Relaxed structures from a DFT study of one Na atom on free-standing monolayer 1T-ZrS2 with one S vacancy in the upper face

They can include metastable forms and reference structures, such as a clean host or a free molecule. Learned potentials proposed many of the starting structures, and made any amorphous part.

A slab (NaS31Zr16, net moment 1 μB), relaxed in r2SCAN+rVV10:
48
Lattice="14.7135 0 0 -7.3568 12.7423 0 0 0 17" pbc="T T F"
S -0.018 2.098 6.344
S 3.854 2.231 6.289
S 10.867 2.218 6.326
S 7.35 8.287 6.291
S -5.553 11.699 6.325
S 5.529 11.705 6.346
S -1.882 5.304 6.436
S 1.869 5.306 6.441
S -3.703 8.44 6.417
S 0.003 8.488 6.429
S 3.695 8.465 6.45
S -1.809 11.727 6.41
S 1.821 11.719 6.439
S 7.373 2.171 6.527
S 5.555 5.284 6.512
S 9.157 5.266 6.521
Zr 2.045 1.209 7.465
Zr 12.647 1.198 7.537
Zr 7.336 10.363 7.47
Zr -3.627 10.59 7.755
Zr 5.582 1.085 7.923
Zr -0.001 4.263 7.85
Zr 3.711 4.299 7.945
Zr -1.829 7.427 7.855
Zr 1.842 7.429 7.866
Zr 5.488 7.372 7.946
Zr 9.209 7.36 7.922
Zr 0.01 10.611 7.854
Zr 3.665 10.613 7.852
Zr 9.137 1.062 7.972
Zr 11.006 4.3 7.967
Zr 7.351 4.248 8.056
S 3.544 0.016 9.19
S 11.165 0.032 9.227
S 1.793 3.029 9.22
S 12.914 3.059 9.23
S 5.63 9.676 9.22
S 9.117 9.667 9.194
S -0.004 6.349 9.307
S -1.885 9.587 9.299
S 1.857 9.576 9.312
S 5.479 3.159 9.428
S 9.22 3.175 9.449
S -3.661 6.408 9.397
S 3.645 6.397 9.403
S 7.362 6.422 9.42
S -0.018 12.718 9.398
Na -5.917 11.913 10.711

A slab (NaS31Zr16, net moment 1 μB), relaxed in r2SCAN+rVV10:
48
Lattice="14.7135 0 0 -7.3568 12.7423 0 0 0 17" pbc="T T F"
S 10.878 2.209 6.088
S 3.832 2.226 6.167
S 7.342 8.308 6.161
S 0.003 2.07 6.316
S 7.333 2.166 6.325
S -1.825 5.316 6.286
S 1.865 5.324 6.33
S 9.142 5.3 6.31
S -3.68 8.476 6.317
S 0.014 8.479 6.313
S 3.677 8.455 6.337
S -5.58 11.718 6.318
S -1.827 11.691 6.309
S 1.838 11.67 6.282
S 5.56 11.708 6.304
S 5.523 5.299 6.354
Zr 12.607 1.224 7.385
Zr 2.11 1.223 7.46
Zr 7.357 10.303 7.454
Zr 9.102 1.046 7.705
Zr 0.026 4.277 7.735
Zr 11.001 4.342 7.698
Zr -1.837 7.444 7.746
Zr -3.674 10.616 7.733
Zr -0.007 10.608 7.739
Zr 3.663 10.578 7.724
Zr 5.587 1.054 7.798
Zr 3.71 4.315 7.837
Zr 7.329 4.265 7.838
Zr 1.827 7.439 7.783
Zr 5.476 7.368 7.833
Zr 9.236 7.369 7.79
S 3.598 0.045 9.113
S 11.119 0.049 9.097
S 1.821 3.084 9.135
S 12.869 3.089 9.112
S 5.596 9.629 9.125
S 9.115 9.61 9.114
S 9.215 3.179 9.228
S -0.016 6.345 9.213
S -1.862 9.574 9.204
S 1.857 9.589 9.22
S 7.383 0.014 9.26
S 5.519 3.178 9.268
S -3.669 6.358 9.258
S 3.667 6.386 9.318
S 7.367 6.383 9.256
Na 11.041 2.106 10.912

A slab (NaS31Zr16, net moment 1 μB), relaxed in r2SCAN+rVV10:
48
Lattice="14.7135 0 0 -7.3568 12.7423 0 0 0 17" pbc="T T F"
S 3.824 2.242 6.35
S 7.327 8.309 6.35
S -5.558 11.704 6.342
S -0.046 2.124 6.374
S 10.848 2.232 6.391
S 5.494 11.72 6.374
S -1.913 5.317 6.483
S 1.849 5.319 6.49
S -3.729 8.456 6.466
S -0.022 8.507 6.476
S 3.674 8.481 6.49
S -1.831 11.744 6.465
S 1.796 11.741 6.483
S 7.346 2.185 6.581
S 5.531 5.301 6.568
S 9.137 5.287 6.581
Zr 1.998 1.206 7.507
Zr 7.311 10.409 7.507
Zr 12.637 1.199 7.586
Zr -3.66 10.608 7.812
Zr -0.032 4.281 7.893
Zr -1.861 7.443 7.903
Zr 1.812 7.448 7.896
Zr -0.02 10.632 7.903
Zr 3.633 10.63 7.893
Zr 5.548 1.098 7.98
Zr 9.115 1.077 8.024
Zr 3.683 4.309 7.997
Zr 10.981 4.311 8.025
Zr 5.466 7.398 7.997
Zr 9.18 7.388 7.981
Zr 7.33 4.263 8.11
S 3.504 0.03 9.241
S 9.083 9.693 9.242
S 11.144 0.042 9.277
S 1.758 3.039 9.258
S 12.893 3.07 9.277
S -1.912 9.599 9.346
S 5.603 9.7 9.258
S -3.691 6.423 9.446
S -0.031 6.364 9.351
S 3.614 6.408 9.441
S 1.83 9.587 9.351
S -0.052 12.728 9.445
S 5.443 3.173 9.476
S 9.191 3.188 9.509
S 7.33 6.442 9.475
Na -6.094 12.014 10.658

A slab (NaS31Zr16, net moment 1 μB), relaxed in r2SCAN+rVV10:
48
Lattice="14.7135 0 0 -7.3568 12.7423 0 0 0 17" pbc="T T F"
Na 7.36 10.665 6.082
S 3.832 2.2 7.775
S 10.879 2.201 7.772
S -0.002 2.038 7.916
S -1.862 5.319 7.895
S 1.859 5.32 7.898
S 7.355 8.405 7.877
S -0.001 8.492 7.91
S 7.356 2.139 7.978
S 5.551 5.316 7.961
S 9.16 5.316 7.966
S -3.711 8.495 7.967
S 3.707 8.494 7.968
S -5.629 11.663 8.041
S -1.852 11.68 7.961
S 1.849 11.679 7.958
S 5.623 11.661 8.042
Zr 2.103 1.249 9.097
Zr 12.606 1.245 9.092
Zr 0 4.264 9.316
Zr 5.587 1.066 9.441
Zr 9.122 1.064 9.443
Zr 3.716 4.331 9.405
Zr 10.997 4.329 9.405
Zr -1.83 7.424 9.353
Zr 1.828 7.424 9.357
Zr 7.35 10.268 9.394
Zr -3.644 10.595 9.433
Zr -0.001 10.608 9.359
Zr 3.642 10.594 9.436
Zr 7.353 4.254 9.473
Zr 5.456 7.351 9.48
Zr 9.251 7.353 9.477
S 3.583 0.061 10.749
S 11.127 0.063 10.749
S 1.822 3.109 10.731
S 12.885 3.109 10.724
S -0.004 6.337 10.793
S -1.831 9.549 10.844
S 1.824 9.55 10.843
S 5.495 3.191 10.873
S 9.215 3.191 10.874
S -3.634 6.375 10.916
S 3.625 6.376 10.918
S 7.356 6.374 10.898
S -5.515 9.573 10.888
S 5.51 9.575 10.896
S -0.003 12.735 10.904

A slab (NaS31Zr16, net moment 1 μB), relaxed in r2SCAN+rVV10:
48
Lattice="14.7135 0 0 -7.3568 12.7423 0 0 0 17" pbc="T T F"
Na 5.399 9.559 6.114
S 3.836 2.221 7.732
S 10.873 2.204 7.707
S 7.329 8.343 7.75
S -0.002 2.046 7.87
S 7.35 2.148 7.913
S -1.856 5.324 7.86
S 1.862 5.329 7.881
S 5.532 5.321 7.938
S 9.155 5.304 7.882
S -3.689 8.494 7.876
S 0.007 8.498 7.878
S 3.681 8.487 7.918
S -5.603 11.698 7.934
S -1.832 11.687 7.893
S 1.847 11.676 7.917
S 5.574 11.672 7.908
Zr 2.116 1.221 9.03
Zr 12.601 1.246 9.024
Zr 7.387 10.292 9.147
Zr -0.015 4.251 9.277
Zr 10.985 4.331 9.341
Zr -1.852 7.436 9.31
Zr -3.676 10.609 9.336
Zr -0.017 10.612 9.325
Zr 5.596 1.057 9.387
Zr 9.119 1.07 9.369
Zr 3.708 4.321 9.392
Zr 7.362 4.254 9.417
Zr 1.792 7.416 9.351
Zr 9.26 7.357 9.374
Zr 3.642 10.626 9.41
Zr 5.485 7.356 9.455
S 3.595 0.054 10.695
S 11.141 0.067 10.702
S 1.826 3.092 10.673
S 12.877 3.1 10.674
S 5.512 3.183 10.83
S 9.219 3.184 10.807
S -0.015 6.327 10.767
S -3.641 6.369 10.849
S 7.377 6.373 10.845
S -1.852 9.558 10.773
S 1.845 9.552 10.809
S 5.588 9.603 10.755
S 9.156 9.582 10.754
S 3.656 6.373 10.886
S 0.012 12.732 10.857

A slab (NaS31Zr16, net moment 1 μB), relaxed in r2SCAN+rVV10:
48
Lattice="14.7135 0 0 -7.3568 12.7423 0 0 0 17" pbc="T T F"
Na -7.357 12.74 6.112
S 3.823 2.204 7.778
S 10.892 2.206 7.768
S 7.36 8.329 7.778
S 0 2.057 7.927
S -1.851 5.305 7.899
S 1.854 5.307 7.909
S 5.545 5.293 7.94
S -3.693 8.483 7.914
S 0.005 8.491 7.879
S 3.688 8.483 7.91
S -5.583 11.718 7.931
S -1.837 11.698 7.914
S 1.838 11.693 7.9
S 5.576 11.714 7.928
S 7.357 2.152 7.956
S 9.17 5.294 7.955
Zr 2.127 1.244 9.133
Zr 12.581 1.233 9.118
Zr 7.345 10.277 9.134
Zr -1.835 7.432 9.319
Zr 1.837 7.434 9.329
Zr 0.003 10.615 9.317
Zr 5.598 1.064 9.418
Zr 9.11 1.057 9.415
Zr 0.003 4.297 9.358
Zr 3.72 4.33 9.412
Zr 10.998 4.325 9.413
Zr 5.467 7.356 9.412
Zr 9.234 7.36 9.417
Zr -3.633 10.592 9.356
Zr 3.638 10.592 9.359
Zr 7.356 4.248 9.468
S 3.6 0.026 10.733
S 11.108 0.032 10.732
S 12.884 3.108 10.732
S 9.135 9.61 10.734
S 1.815 3.109 10.751
S -0.007 6.369 10.792
S -1.85 9.563 10.8
S 1.837 9.565 10.793
S 5.571 9.615 10.752
S 5.499 3.181 10.863
S 9.207 3.18 10.869
S -3.661 6.389 10.886
S 3.641 6.393 10.888
S 7.352 6.389 10.863
S -0.006 12.718 10.886

A slab (NaS31Zr16, net moment 1 μB), relaxed in r2SCAN+rVV10:
48
Lattice="14.7135 0 0 -7.3568 12.7423 0 0 0 17" pbc="T T F"
S 3.942 2.248 6.628
S 7.383 8.202 6.619
S -5.55 11.704 6.716
S -3.65 8.446 6.843
S 5.505 11.621 6.829
S -1.784 11.686 6.843
S 7.406 2.106 6.942
S 0.04 2.161 6.851
S -1.839 5.325 6.907
S 1.882 5.315 6.871
S 5.588 5.269 6.87
S 9.236 5.277 6.941
S 3.694 8.447 6.863
S 0.018 8.483 6.869
S 1.823 11.673 6.897
Zr 2.115 1.248 7.778
S 11.267 1.992 7.775
Zr 7.336 10.286 7.763
Zr -3.662 10.612 8.179
Zr 5.595 1.03 8.345
Zr 0.06 4.191 8.279
Zr 3.751 4.29 8.317
Zr 5.518 7.347 8.31
Zr -1.78 7.422 8.332
Zr 1.849 7.424 8.303
Zr 9.267 7.383 8.337
Zr 0.035 10.563 8.331
Zr 3.761 10.588 8.258
Zr 9.104 0.931 8.428
Zr 7.419 4.218 8.405
Zr 11.096 4.392 8.449
Na 13.451 0.714 8.708
S 3.536 0.05 9.543
S 9.077 9.656 9.534
S 1.927 3.018 9.605
S 5.707 9.569 9.592
S 1.857 9.507 9.749
S -1.901 9.596 9.716
S 5.502 3.148 9.782
S 3.726 6.347 9.781
S 0.053 6.386 9.759
S 7.38 6.406 9.779
S -3.655 6.489 9.887
S -0.077 12.667 9.878
S 9.109 3.238 9.995
S -1.617 3.482 10.111
S 3.544 12.399 10.096
Zr 11.175 2.042 10.381

A slab (NaS31Zr16, net moment 1 μB), relaxed in r2SCAN+rVV10:
48
Lattice="14.7135 0 0 -7.3568 12.7423 0 0 0 17" pbc="T T F"
S 7.36 8.368 6.092
S 3.844 2.258 6.163
S 10.867 2.261 6.156
S 0 2.106 6.313
S 5.554 5.32 6.294
S 9.168 5.323 6.316
S -1.854 5.374 6.3
S 1.853 5.375 6.306
S -3.669 8.552 6.296
S 0.003 8.562 6.311
S 3.66 8.553 6.294
S 1.812 11.749 6.321
S -5.565 11.761 6.312
S -1.811 11.755 6.334
S 5.558 11.762 6.308
S 7.359 2.181 6.357
Zr 12.602 1.278 7.448
Zr 7.346 10.361 7.389
Zr 2.106 1.288 7.46
Zr 0.003 4.309 7.725
Zr 5.452 7.403 7.696
Zr 9.254 7.411 7.703
Zr -1.823 7.49 7.738
Zr 1.832 7.483 7.748
Zr -3.638 10.687 7.727
Zr 3.637 10.684 7.728
Zr 5.587 1.118 7.835
Zr 9.123 1.114 7.833
Zr 7.351 4.271 7.831
Zr 3.716 4.373 7.784
Zr 11.008 4.368 7.789
Zr -0.001 10.663 7.779
S 3.578 0.096 9.123
S 11.131 0.097 9.119
S 1.833 3.153 9.122
S 12.874 3.151 9.106
S 5.6 9.663 9.114
S 9.107 9.663 9.1
S -0.005 6.401 9.193
S 7.353 6.448 9.218
S -1.877 9.619 9.222
S 1.869 9.62 9.211
S 7.352 0.052 9.314
S 5.504 3.252 9.262
S 9.201 3.251 9.265
S -3.703 6.451 9.256
S 3.681 6.458 9.259
Na 7.355 8.566 10.908

A slab (NaS31Zr16, net moment 1 μB), relaxed in r2SCAN+rVV10:
48
Lattice="14.7135 0 0 -7.3568 12.7423 0 0 0 17" pbc="T T F"
S 1.807 5.269 6.115
S -1.906 11.652 6.143
S -0.123 2.04 6.244
S 3.62 2.091 6.189
S 7.315 2.085 6.227
S 11.021 2.061 6.243
S -1.912 5.268 6.156
S 5.479 5.314 6.234
S 9.103 5.272 6.152
S -3.756 8.458 6.194
S -0.048 8.457 6.17
S 3.638 8.549 6.328
S 7.3 8.541 6.326
S -5.677 11.573 6.298
S 1.868 11.587 6.304
Zr -0.022 4.288 7.546
Zr 1.82 1.016 7.587
Zr 3.67 4.227 7.65
Zr 10.916 4.287 7.624
Zr 1.756 7.323 7.611
Zr -1.899 7.39 7.583
Zr -3.655 10.572 7.631
Zr -0.132 10.585 7.612
Zr 5.48 1.03 7.676
Zr 9.138 1.033 7.661
Zr 7.314 4.206 7.692
Zr 9.191 7.311 7.661
Zr 5.477 7.391 7.723
Zr 12.789 1.35 7.849
Zr 3.348 10.421 7.969
Zr 7.575 10.394 7.976
S 5.458 3.145 9.123
S 9.154 3.149 9.122
S 1.783 3.155 9.082
S -0.068 6.322 9.062
S 3.603 6.314 9.122
S 7.319 6.319 9.141
S 11.023 6.338 9.12
S -1.885 9.494 9.087
S 5.465 9.596 9.13
S -3.74 12.708 9.082
S -0.06 12.697 9.107
S 3.71 12.687 9.063
S 7.247 12.713 9.089
S -1.866 3.299 9.248
S -5.409 9.439 9.294
S 1.628 9.423 9.269
Na 0.065 2.079 10.885
